Relaxed structures from a DFT study of a free-standing (111) film of 6 cation layers cut from polar orthorhombic (Pca21) Hf0.5Zr0.5O2; polar axis c, Hf and Zr in alternate planes, with 1 × (OH⁻ added on the positive face and H⁺ added on the negative face) per 45 Å² cell

They can include metastable forms, forms that only their symmetry keeps from distorting, and reference structures, such as a clean host or a free molecule. Many lattices were held, and may come from another functional. Learned potentials proposed many of the starting structures, and made any amorphous part.

A film (2 H, 12 Hf, 49 O and 12 Zr atoms), relaxed in r2SCAN+rVV10:
75
Lattice="7.1419 0 0 3.5415 6.3552 0 0 0 32.8" pbc="T T F"
H 5.727 5.351 6.994
O 5.725 4.601 7.599
O 0.754 0.35 8.057
O 8.712 5.721 8.1
O 3.664 2.539 8.257
Zr 3.611 4.901 8.735
Hf 5.247 1.293 9.019
Zr 1.84 1.732 9.01
O 6.874 2.6 9.008
Hf 7.183 4.651 9.127
O 3.369 0.307 9.651
O 9.085 3.748 9.791
O 5.046 4.693 10.098
O 6.367 0.047 10.266
O 4.633 2.068 10.915
O 1.59 1.433 11.036
O 7.244 4.63 11.309
Zr 3.484 0.46 11.798
Zr 5.345 3.705 11.897
Hf 8.817 3.373 11.955
Hf 7.175 0.237 12.088
O 3.328 4.508 12.207
O 6.965 2.299 12.588
O 5.457 5.779 12.779
O 5.171 0.218 12.89
O 2.86 2.041 13.14
O 8.171 4.083 13.888
O 5.155 3.439 14.002
O 7.251 0.295 14.322
Zr 7.03 2.473 14.727
Zr 8.917 5.715 14.834
Hf 5.226 5.37 14.923
Hf 3.585 2.266 15.026
O 3.362 0.164 15.06
O 3.371 4.311 15.55
O 5.443 1.44 15.707
O 1.594 2.215 15.82
O 6.418 4.061 16.099
O 8.711 5.462 16.944
O 4.612 6.086 16.855
O 3.661 2.304 17.266
Zr 3.444 4.486 17.689
Zr 1.784 1.388 17.782
Hf 5.239 1.029 17.853
O 6.919 2.173 17.989
Hf 7.14 4.28 17.976
O 6.924 6.327 18.494
O 8.991 3.463 18.659
O 5.15 4.211 18.769
O 9.989 6.085 19.037
O 4.643 1.72 19.799
O 1.601 1.143 19.908
O 7.209 4.326 20.213
Zr 3.454 0.151 20.613
Zr 5.345 3.376 20.734
Hf 8.775 3.07 20.855
O 3.333 4.189 20.935
Hf 3.56 6.32 20.907
O 6.932 1.979 21.458
O 5.397 5.483 21.585
O 8.721 6.179 21.693
O 2.898 1.743 22.001
O 5.15 3.187 22.83
O 8.143 3.765 22.77
O 0.102 0.027 23.17
Zr 8.868 5.503 23.628
Zr 7.017 2.135 23.675
Hf 5.129 5.019 23.663
Hf 3.433 2.016 23.894
O 6.83 6.121 23.942
O 5.28 1.155 24.441
O 3.289 4.154 24.38
O 1.578 1.845 24.658
O 6.244 3.721 25.021
H 6.71 4.015 25.806

A film (2 H, 12 Hf, 49 O and 12 Zr atoms), relaxed in r2SCAN+rVV10:
75
Lattice="7.1419 0 0 3.5415 6.3552 0 0 0 32.9" pbc="T T F"
H 5.735 5.354 7.009
O 5.731 4.606 7.615
O 0.76 0.355 8.073
O 8.718 5.726 8.116
O 3.67 2.545 8.273
Zr 3.618 4.907 8.748
Hf 5.253 1.298 9.035
Zr 1.847 1.737 9.026
O 6.88 2.606 9.026
Hf 7.189 4.657 9.144
O 3.376 0.312 9.667
O 9.091 3.753 9.806
O 5.051 4.699 10.113
O 6.372 0.052 10.28
O 4.639 2.073 10.93
O 1.597 1.438 11.051
O 7.25 4.636 11.325
Zr 3.49 0.466 11.814
Zr 5.351 3.71 11.912
Hf 8.823 3.379 11.969
Hf 7.181 0.242 12.101
O 3.334 4.514 12.223
O 6.971 2.304 12.6
O 5.463 5.784 12.793
O 5.178 0.225 12.904
O 2.865 2.046 13.154
O 8.177 4.088 13.901
O 5.162 3.444 14.016
O 7.259 0.301 14.334
Zr 7.037 2.478 14.739
Zr 8.926 5.72 14.846
Hf 5.234 5.376 14.935
Hf 3.592 2.271 15.041
O 3.37 0.169 15.072
O 3.379 4.316 15.564
O 5.45 1.446 15.72
O 1.602 2.221 15.832
O 6.427 4.066 16.111
O 4.62 6.091 16.867
O 8.717 5.468 16.955
O 3.668 2.308 17.282
Zr 3.451 4.491 17.7
Zr 1.791 1.392 17.794
Hf 5.247 1.033 17.866
O 6.927 2.178 18.002
Hf 7.146 4.287 17.987
O 6.933 6.332 18.512
O 8.997 3.47 18.672
O 5.159 4.216 18.776
O 9.998 6.09 19.047
O 4.662 1.72 19.814
O 1.608 1.151 19.917
O 7.216 4.332 20.233
Zr 3.463 0.158 20.634
Zr 5.351 3.383 20.742
Hf 8.785 3.075 20.861
O 3.34 4.196 20.937
Hf 3.561 6.324 20.92
O 6.951 1.984 21.479
O 5.396 5.495 21.593
O 8.731 6.184 21.719
O 2.912 1.759 21.997
O 5.162 3.199 22.823
O 8.167 3.769 22.799
O 0.1 0.021 23.194
Zr 7.037 2.141 23.684
Hf 5.144 5.026 23.672
Zr 8.87 5.503 23.662
Hf 3.446 2.018 23.894
O 6.858 6.138 23.89
O 3.331 4.145 24.415
O 5.298 1.191 24.49
O 1.601 1.812 24.653
O 6.354 3.79 25.032
H 6.056 3.479 25.891

A film (2 H, 12 Hf, 49 O and 12 Zr atoms), relaxed in r2SCAN+rVV10:
75
Lattice="7.1419 0 0 3.5415 6.3552 0 0 0 32.8" pbc="T T F"
H 5.721 3.845 7.024
O 5.675 4.62 7.591
O 0.706 0.362 8.095
O 8.721 5.704 8.079
O 3.691 2.549 8.212
Zr 3.612 4.896 8.706
O 6.876 2.611 8.936
Hf 5.269 1.272 9
Zr 1.853 1.731 8.974
Hf 7.177 4.66 9.101
O 3.374 0.317 9.612
O 9.079 3.74 9.759
O 5.041 4.734 10.091
O 6.322 0.045 10.276
O 4.628 2.084 10.883
O 1.587 1.43 11.001
O 7.246 4.634 11.274
Zr 3.49 0.466 11.767
Hf 8.817 3.373 11.925
Zr 5.342 3.715 11.872
Hf 7.18 0.239 12.068
O 3.326 4.511 12.191
O 6.967 2.303 12.555
O 5.467 5.782 12.759
O 5.166 0.232 12.873
O 2.856 2.041 13.11
O 8.169 4.087 13.857
O 5.156 3.44 13.975
O 7.253 0.298 14.291
Zr 7.03 2.477 14.695
Zr 8.918 5.717 14.808
Hf 5.229 5.373 14.897
O 3.362 0.168 15.04
Hf 3.586 2.267 14.998
O 3.372 4.314 15.521
O 5.445 1.443 15.68
O 1.594 2.219 15.79
O 6.42 4.063 16.07
O 4.61 6.089 16.826
O 8.711 5.465 16.916
O 3.661 2.307 17.237
Zr 3.443 4.488 17.659
Hf 5.24 1.032 17.825
Zr 1.784 1.391 17.753
Hf 7.14 4.283 17.948
O 6.919 2.176 17.963
O 6.923 6.33 18.465
O 8.992 3.466 18.631
O 5.15 4.214 18.74
O 9.989 6.088 19.009
O 4.643 1.723 19.771
O 1.601 1.146 19.879
O 7.209 4.329 20.185
Zr 3.454 0.155 20.585
Zr 5.344 3.379 20.705
Hf 8.775 3.073 20.827
O 3.333 4.193 20.906
Hf 3.559 6.323 20.879
O 6.932 1.983 21.428
O 5.396 5.486 21.557
O 8.72 6.183 21.666
O 2.898 1.746 21.973
O 8.143 3.769 22.742
O 5.15 3.191 22.801
O 0.101 0.031 23.143
Zr 7.017 2.139 23.646
Hf 5.129 5.023 23.634
Zr 8.867 5.506 23.601
Hf 3.433 2.02 23.866
O 6.83 6.125 23.914
O 5.28 1.159 24.413
O 3.289 4.158 24.352
O 1.577 1.849 24.629
O 6.244 3.725 24.992
H 6.711 4.019 25.776
